Relaxed structures from a DFT study of SiMe3(NMe2) adsorbed on bare rutile TiO2(110)

They can include metastable forms and reference structures, such as a clean host or a free molecule. Learned potentials proposed many of the starting structures, and made any amorphous part.

A slab (C5H27NO78SiTi36), relaxed in r2SCAN+rVV10 with the first 54 atoms held:
148
Lattice="10.9719 0 0 3.3121 10.4601 0 0 0 31" pbc="T T F"
H 0.693 0.504 5
H 3.074 2.247 5
H 5.455 3.991 5
H 7.835 5.734 5
H 10.216 7.477 5
H 12.597 9.221 5
H 6.201 1.511 5.433
O 2.484 1.582 5.391
O 4.865 3.325 5.391
H 8.581 3.255 5.433
H 10.962 4.998 5.433
O 7.245 5.068 5.391
H 2.371 6.741 5.433
O 9.626 6.812 5.391
H 4.751 8.485 5.433
O 12.007 8.555 5.391
H 7.132 10.228 5.433
O 3.415 10.299 5.391
O 6.676 0.872 6.001
O 9.057 2.615 6.001
O 11.438 4.358 6.001
O 2.846 6.102 6.001
O 5.227 7.845 6.001
O 7.608 9.588 6.001
Ti 0 0 7.27
Ti 5.486 0 7.27
O 9.032 0.152 7.27
O 4.321 1.591 7.27
Ti 2.381 1.743 7.27
Ti 7.867 1.743 7.27
O 11.413 1.895 7.27
O 6.701 3.335 7.27
Ti 4.761 3.487 7.27
Ti 10.247 3.487 7.27
O 2.821 3.639 7.27
O 9.082 5.078 7.27
Ti 1.656 5.23 7.27
Ti 7.142 5.23 7.27
O 5.202 5.382 7.27
O 11.463 6.821 7.27
Ti 4.037 6.973 7.27
Ti 9.523 6.973 7.27
O 7.583 7.125 7.27
O 2.871 8.565 7.27
Ti 6.417 8.717 7.27
Ti 11.903 8.717 7.27
O 9.963 8.869 7.27
O 5.252 10.308 7.27
O 6.676 0.872 8.538
O 9.057 2.615 8.538
O 11.438 4.358 8.538
O 2.846 6.102 8.538
O 5.227 7.845 8.538
O 7.608 9.588 8.538
O 2.381 1.712 9.32
O 4.775 3.466 9.296
O 7.166 5.216 9.3
O 9.549 6.96 9.295
O 11.948 8.717 9.31
O 3.338 10.45 9.335
Ti 3.572 2.569 10.442
Ti 10.768 7.839 10.43
O 8.641 0.696 10.549
O 2.429 4.177 10.539
Ti 5.975 4.324 10.451
O 4.814 5.918 10.532
Ti 8.371 6.079 10.459
O 7.2 7.664 10.532
O 9.578 9.412 10.532
Ti 13.164 9.587 10.539
Ti 1.191 0.822 10.561
O 4.738 1.025 10.561
O 11.023 2.441 10.557
O 7.118 2.772 10.553
O 9.503 4.519 10.555
O 11.887 6.26 10.556
O 3.294 7.995 10.572
O 5.678 9.742 10.575
Ti 6.702 0.847 10.665
Ti 9.085 2.588 10.664
Ti 11.464 4.337 10.671
Ti 2.871 6.077 10.668
Ti 5.258 7.815 10.662
Ti 7.634 9.565 10.667
O 4.773 3.485 11.824
O 7.157 5.225 11.831
O 9.542 6.974 11.831
O 11.902 8.71 11.841
O 2.395 1.75 11.865
O 3.326 10.445 11.914
O 6.701 0.847 12.518
O 9.077 2.596 12.509
O 11.46 4.348 12.524
O 2.873 6.065 12.52
O 5.266 7.806 12.506
O 7.646 9.551 12.518
Ti 4.78 3.466 13.607
Ti 7.169 5.21 13.619
Ti 9.549 6.966 13.617
Ti 11.924 8.712 13.628
Ti 2.39 1.749 13.669
O 4.326 1.616 13.912
O 6.69 3.359 13.928
O 9.08 5.112 13.935
O 2.855 8.553 13.914
O 5.267 10.327 13.941
Ti 3.357 10.412 13.871
O 9.068 0.087 13.983
Ti 7.879 1.737 13.966
O 11.45 1.84 13.978
Ti 10.266 3.486 13.972
O 2.88 3.593 13.956
Ti 1.673 5.225 14.008
O 5.262 5.323 13.957
O 11.455 6.846 13.963
Ti 4.071 6.928 13.964
O 7.639 7.066 13.965
Ti 6.46 8.688 13.964
O 10.014 8.814 13.973
Ti 8.826 10.447 13.997
O 9.036 2.661 15.027
O 5.252 7.824 15.032
O 6.694 0.871 15.062
O 11.461 4.33 15.071
O 2.879 6.085 15.065
O 7.617 9.582 15.062
H 3.061 1.134 15.885
H 1.692 2.33 16.106
H 8.908 0.451 16.343
H 12.873 8.61 16.357
N 3.255 10.238 16.481
C 2.352 1.597 16.579
H 3.594 8.139 16.568
H 10.065 1.712 16.763
C 9.807 0.667 16.916
C 2.843 8.866 16.854
H 6.074 8.657 16.955
H 2.965 2.153 17.293
Si 1.41 0.247 17.459
C 5.804 9.244 17.829
H 13.629 8.795 17.934
H 9.576 0.504 17.973
H 6.727 9.62 18.279
H 5.326 8.584 18.556
H 11.322 1.888 19.044
C 0.864 0.929 19.116
H 0.223 0.238 19.669
H 1.766 1.08 19.716

A slab (C5H27NO78SiTi36), relaxed in r2SCAN+rVV10 with the first 54 atoms held:
148
Lattice="10.9719 0 0 3.3121 10.4601 0 0 0 31" pbc="T T F"
H 0.693 0.504 5
H 3.074 2.247 5
H 5.455 3.991 5
H 7.835 5.734 5
H 10.216 7.477 5
H 12.597 9.221 5
H 6.201 1.511 5.433
O 2.484 1.582 5.391
O 4.865 3.325 5.391
H 8.581 3.255 5.433
H 10.962 4.998 5.433
O 7.245 5.068 5.391
H 2.371 6.741 5.433
O 9.626 6.812 5.391
H 4.751 8.485 5.433
O 12.007 8.555 5.391
H 7.132 10.228 5.433
O 3.415 10.299 5.391
O 6.676 0.872 6.001
O 9.057 2.615 6.001
O 11.438 4.358 6.001
O 2.846 6.102 6.001
O 5.227 7.845 6.001
O 7.608 9.588 6.001
Ti 0 0 7.27
Ti 5.486 0 7.27
O 9.032 0.152 7.27
O 4.321 1.591 7.27
Ti 2.381 1.743 7.27
Ti 7.867 1.743 7.27
O 11.413 1.895 7.27
O 6.701 3.335 7.27
Ti 4.761 3.487 7.27
Ti 10.247 3.487 7.27
O 2.821 3.639 7.27
O 9.082 5.078 7.27
Ti 1.656 5.23 7.27
Ti 7.142 5.23 7.27
O 5.202 5.382 7.27
O 11.463 6.821 7.27
Ti 4.037 6.973 7.27
Ti 9.523 6.973 7.27
O 7.583 7.125 7.27
O 2.871 8.565 7.27
Ti 6.417 8.717 7.27
Ti 11.903 8.717 7.27
O 9.963 8.869 7.27
O 5.252 10.308 7.27
O 6.676 0.872 8.538
O 9.057 2.615 8.538
O 11.438 4.358 8.538
O 2.846 6.102 8.538
O 5.227 7.845 8.538
O 7.608 9.588 8.538
O 2.407 1.74 9.296
O 4.801 3.495 9.319
O 7.155 5.218 9.335
O 9.518 6.95 9.31
O 11.918 8.706 9.295
O 3.328 10.45 9.3
Ti 3.629 2.615 10.441
Ti 10.718 7.804 10.43
O 8.641 0.691 10.543
Ti 1.228 0.857 10.451
O 11.026 2.438 10.541
O 2.434 4.184 10.549
Ti 8.322 6.055 10.538
O 11.878 6.258 10.544
O 3.284 8.007 10.544
O 9.57 9.41 10.544
Ti 13.115 9.563 10.459
O 5.67 9.753 10.545
O 4.743 1.033 10.551
O 7.121 2.769 10.569
Ti 6.01 4.361 10.562
O 9.503 4.514 10.561
O 4.806 5.928 10.564
O 7.191 7.675 10.56
Ti 6.697 0.851 10.672
Ti 9.078 2.596 10.664
Ti 11.459 4.339 10.666
Ti 2.866 6.082 10.668
Ti 5.246 7.829 10.663
Ti 7.631 9.57 10.669
O 2.397 1.733 11.824
O 9.552 6.968 11.841
O 11.912 8.704 11.831
O 3.325 10.453 11.831
O 4.776 3.467 11.865
O 7.159 5.228 11.913
O 6.693 0.849 12.524
O 9.076 2.601 12.509
O 11.452 4.349 12.518
O 2.847 6.106 12.518
O 5.226 7.852 12.507
O 7.62 9.592 12.52
Ti 2.396 1.742 13.607
Ti 9.536 6.957 13.628
Ti 11.911 8.702 13.617
Ti 3.318 10.458 13.619
Ti 4.787 3.459 13.669
O 9.069 0.094 13.943
O 4.298 1.612 13.947
O 11.46 1.845 13.937
O 2.852 3.589 13.92
O 5.223 5.338 13.948
Ti 7.132 5.254 13.871
O 7.633 7.112 13.92
O 5.227 10.342 13.949
Ti 7.883 1.72 13.972
O 6.699 3.364 13.97
Ti 10.271 3.469 13.967
O 9.082 5.119 13.977
Ti 1.664 5.22 13.998
O 11.448 6.851 13.965
Ti 4.029 6.979 13.965
O 2.85 8.599 13.957
Ti 6.418 8.739 13.965
O 10.006 8.819 13.971
Ti 8.816 10.442 14.009
O 9.109 2.548 15.027
O 5.234 7.845 15.033
O 6.685 0.878 15.072
O 11.453 4.337 15.063
O 2.869 6.086 15.062
O 7.607 9.584 15.066
H 4.127 4.048 15.887
H 5.501 2.853 16.098
H 9.253 4.774 16.343
H 8.572 7.068 16.364
N 7.239 5.422 16.485
C 4.841 3.584 16.576
H 6.873 7.517 16.572
H 8.113 3.5 16.766
C 8.358 4.548 16.919
C 7.633 6.799 16.859
H 4.418 6.981 16.961
H 4.23 3.023 17.289
Si 5.776 4.936 17.459
C 4.682 6.388 17.832
H 7.816 6.872 17.939
H 8.589 4.715 17.976
H 3.756 6.003 18.269
H 5.148 7.045 18.57
H 6.848 3.292 19.031
C 6.325 4.246 19.112
H 5.424 4.08 19.709
H 6.958 4.937 19.672

A slab (C5H27NO78SiTi36), relaxed in r2SCAN+rVV10 with the first 54 atoms held:
148
Lattice="10.9719 0 0 3.3121 10.4601 0 0 0 31" pbc="T T F"
H 0.693 0.504 5
H 3.074 2.247 5
H 5.455 3.991 5
H 7.835 5.734 5
H 10.216 7.477 5
H 12.597 9.221 5
H 6.201 1.511 5.433
O 2.484 1.582 5.391
O 4.865 3.325 5.391
H 8.581 3.255 5.433
H 10.962 4.998 5.433
O 7.245 5.068 5.391
H 2.371 6.741 5.433
O 9.626 6.812 5.391
H 4.751 8.485 5.433
O 12.007 8.555 5.391
H 7.132 10.228 5.433
O 3.415 10.299 5.391
O 6.676 0.872 6.001
O 9.057 2.615 6.001
O 11.438 4.358 6.001
O 2.846 6.102 6.001
O 5.227 7.845 6.001
O 7.608 9.588 6.001
Ti 0 0 7.27
Ti 5.486 0 7.27
O 9.032 0.152 7.27
O 4.321 1.591 7.27
Ti 2.381 1.743 7.27
Ti 7.867 1.743 7.27
O 11.413 1.895 7.27
O 6.701 3.335 7.27
Ti 4.761 3.487 7.27
Ti 10.247 3.487 7.27
O 2.821 3.639 7.27
O 9.082 5.078 7.27
Ti 1.656 5.23 7.27
Ti 7.142 5.23 7.27
O 5.202 5.382 7.27
O 11.463 6.821 7.27
Ti 4.037 6.973 7.27
Ti 9.523 6.973 7.27
O 7.583 7.125 7.27
O 2.871 8.565 7.27
Ti 6.417 8.717 7.27
Ti 11.903 8.717 7.27
O 9.963 8.869 7.27
O 5.252 10.308 7.27
O 6.676 0.872 8.538
O 9.057 2.615 8.538
O 11.438 4.358 8.538
O 2.846 6.102 8.538
O 5.227 7.845 8.538
O 7.608 9.588 8.538
O 2.428 1.743 9.313
O 4.782 3.469 9.329
O 7.151 5.204 9.322
O 9.534 6.958 9.308
O 11.921 8.708 9.309
O 3.328 10.447 9.301
Ti 1.224 0.881 10.434
O 11.01 2.441 10.535
Ti 3.61 2.632 10.528
Ti 9.078 2.618 10.497
Ti 5.939 4.339 10.522
Ti 8.329 6.082 10.457
O 7.19 7.677 10.544
Ti 10.727 7.827 10.458
Ti 7.61 9.572 10.492
Ti 13.121 9.579 10.463
O 8.636 0.701 10.567
O 4.752 1.015 10.599
O 7.126 2.756 10.583
O 2.425 4.188 10.575
O 9.498 4.505 10.554
O 4.811 5.936 10.569
Ti 2.861 6.096 10.635
O 11.88 6.253 10.563
O 3.299 8.004 10.567
O 9.571 9.42 10.56
O 5.686 9.745 10.553
Ti 6.694 0.861 10.651
Ti 11.454 4.354 10.668
Ti 5.237 7.836 10.682
O 2.369 1.727 11.842
O 11.917 8.702 11.842
O 3.335 10.457 11.846
O 4.79 3.482 11.901
O 7.164 5.228 11.87
O 9.529 6.969 11.862
O 9.105 2.64 12.523
O 2.861 6.111 12.546
O 7.598 9.51 12.526
O 6.711 0.851 12.648
O 11.44 4.357 12.559
O 5.246 7.841 12.576
Ti 2.387 1.737 13.622
Ti 9.53 6.968 13.644
Ti 11.915 8.712 13.616
Ti 3.332 10.457 13.627
Ti 8.052 1.86 13.734
Ti 7.152 5.233 13.653
Ti 8.652 10.321 13.707
Ti 4.787 3.438 13.787
O 9.045 0.132 13.944
O 4.33 1.554 13.854
O 2.867 3.589 13.928
O 11.468 1.855 13.974
O 6.737 3.33 14.003
Ti 10.332 3.53 14.046
O 9.081 5.117 14.011
Ti 1.683 5.251 13.964
O 5.26 5.325 14.011
O 11.437 6.867 13.983
Ti 4.031 6.958 13.987
O 7.614 7.071 14.014
O 2.843 8.612 13.992
O 10 8.867 13.986
O 5.232 10.329 13.986
Ti 6.369 8.669 14.068
O 9.111 2.568 15.041
O 11.509 4.36 15.12
O 2.84 6.113 15.077
O 5.209 7.815 15.137
O 7.636 9.608 15.053
O 6.668 1.049 15.749
H 11.479 10.094 15.863
H 3.562 1.22 16.137
H 2.574 2.73 16.061
N 4.661 3.05 16.192
H 7.672 4.169 16.433
C 3.451 2.244 16.501
C 10.669 10.455 16.484
H 3.558 4.804 16.593
H 5.297 5.046 16.605
H 9.962 9.66 16.715
Si 6.118 2.246 16.834
C 4.504 4.358 16.889
C 7.434 3.48 17.241
H 7.802 0.39 17.398
H 8.365 2.958 17.473
H 3.272 2.206 17.579
H 4.508 4.23 17.98
H 7.131 4.051 18.122
H 5.031 0.486 18.249
C 5.618 1.39 18.418
H 6.485 1.125 19.025
H 5.011 2.073 19.019

A slab (C5H27NO78SiTi36), relaxed in r2SCAN+rVV10 with the first 54 atoms held:
148
Lattice="10.9719 0 0 3.3121 10.4601 0 0 0 31" pbc="T T F"
H 0.693 0.504 5
H 3.074 2.247 5
H 5.455 3.991 5
H 7.835 5.734 5
H 10.216 7.477 5
H 12.597 9.221 5
H 6.201 1.511 5.433
O 2.484 1.582 5.391
O 4.865 3.325 5.391
H 8.581 3.255 5.433
H 10.962 4.998 5.433
O 7.245 5.068 5.391
H 2.371 6.741 5.433
O 9.626 6.812 5.391
H 4.751 8.485 5.433
O 12.007 8.555 5.391
H 7.132 10.228 5.433
O 3.415 10.299 5.391
O 6.676 0.872 6.001
O 9.057 2.615 6.001
O 11.438 4.358 6.001
O 2.846 6.102 6.001
O 5.227 7.845 6.001
O 7.608 9.588 6.001
Ti 0 0 7.27
Ti 5.486 0 7.27
O 9.032 0.152 7.27
O 4.321 1.591 7.27
Ti 2.381 1.743 7.27
Ti 7.867 1.743 7.27
O 11.413 1.895 7.27
O 6.701 3.335 7.27
Ti 4.761 3.487 7.27
Ti 10.247 3.487 7.27
O 2.821 3.639 7.27
O 9.082 5.078 7.27
Ti 1.656 5.23 7.27
Ti 7.142 5.23 7.27
O 5.202 5.382 7.27
O 11.463 6.821 7.27
Ti 4.037 6.973 7.27
Ti 9.523 6.973 7.27
O 7.583 7.125 7.27
O 2.871 8.565 7.27
Ti 6.417 8.717 7.27
Ti 11.903 8.717 7.27
O 9.963 8.869 7.27
O 5.252 10.308 7.27
O 6.676 0.872 8.538
O 9.057 2.615 8.538
O 11.438 4.358 8.538
O 2.846 6.102 8.538
O 5.227 7.845 8.538
O 7.608 9.588 8.538
O 2.424 1.742 9.311
O 4.783 3.472 9.327
O 7.148 5.203 9.319
O 9.534 6.962 9.307
O 11.918 8.708 9.307
O 3.328 10.45 9.3
Ti 1.225 0.878 10.437
O 11.012 2.438 10.537
Ti 3.608 2.635 10.525
Ti 9.075 2.613 10.496
Ti 5.938 4.341 10.526
Ti 8.33 6.08 10.454
O 7.191 7.673 10.543
Ti 10.73 7.822 10.461
Ti 7.614 9.572 10.492
Ti 13.122 9.576 10.46
O 8.639 0.699 10.565
O 4.747 1.018 10.595
O 7.124 2.76 10.585
O 2.428 4.185 10.573
O 9.495 4.509 10.551
O 4.812 5.933 10.57
Ti 2.861 6.096 10.639
O 11.876 6.258 10.564
O 3.295 8.008 10.564
O 9.572 9.417 10.561
O 5.683 9.749 10.555
Ti 6.692 0.86 10.661
Ti 11.45 4.349 10.671
Ti 5.24 7.837 10.686
O 2.371 1.729 11.838
O 11.917 8.705 11.838
O 3.333 10.456 11.842
O 4.788 3.48 11.897
O 7.165 5.229 11.867
O 9.527 6.968 11.857
O 9.102 2.639 12.522
O 2.859 6.112 12.543
O 7.6 9.512 12.525
O 6.71 0.851 12.639
O 11.438 4.357 12.556
O 5.245 7.841 12.574
Ti 2.387 1.734 13.62
Ti 9.528 6.967 13.643
Ti 11.914 8.712 13.615
Ti 3.333 10.459 13.625
Ti 8.051 1.86 13.737
Ti 7.154 5.231 13.653
Ti 8.652 10.321 13.712
Ti 4.783 3.439 13.788
O 9.042 0.134 13.942
O 4.333 1.552 13.852
O 2.865 3.593 13.925
O 11.466 1.857 13.974
O 6.734 3.327 14.005
Ti 10.33 3.528 14.047
O 9.081 5.114 14.011
Ti 1.681 5.252 13.965
O 5.257 5.326 14.01
O 11.437 6.867 13.981
Ti 4.03 6.958 13.989
O 7.61 7.073 14.014
O 2.842 8.611 13.99
O 9.998 8.87 13.985
O 5.232 10.326 13.984
Ti 6.369 8.668 14.068
O 9.108 2.568 15.042
O 11.507 4.361 15.12
O 2.839 6.113 15.077
O 5.207 7.816 15.137
O 7.634 9.607 15.056
O 6.662 1.038 15.738
H 11.483 10.091 15.855
H 2.564 2.732 16.048
H 3.544 1.216 16.129
N 4.652 3.041 16.188
H 7.663 4.145 16.447
C 3.436 2.241 16.491
C 10.672 10.449 16.476
H 3.557 4.799 16.593
H 5.297 5.032 16.607
H 9.97 9.651 16.711
Si 6.104 2.226 16.829
C 4.501 4.348 16.89
C 7.422 3.453 17.251
H 7.804 0.391 17.387
H 8.35 2.928 17.483
H 3.252 2.203 17.569
H 4.503 4.216 17.98
H 7.117 4.02 18.134
H 5.004 0.453 18.216
C 5.592 1.353 18.401
H 6.454 1.079 19.009
H 4.983 2.03 19.006
